Relaxed crystal structures

CeSi5 (Immm), relaxed in PBE:
{"group": "Immm", "cell": {"a": 3.765, "b": 6.04, "c": 9.262}, "sites": [["Ce", "2a", 0, 0, 0], ["Si", "2d", 0.5, 0, 0.5], ["Si", "8l", 0, 0.197, 0.3289]]}

CeBeSi (P63/mmc), relaxed in PBE:
{"group": "P6_3/mmc", "cell": {"a": 3.897, "c": 8.409}, "sites": [["Ce", "2a", 0, 0, 0], ["Be", "2c", "1/3", "2/3", 0.25], ["Si", "2d", "1/3", "2/3", 0.75]]}
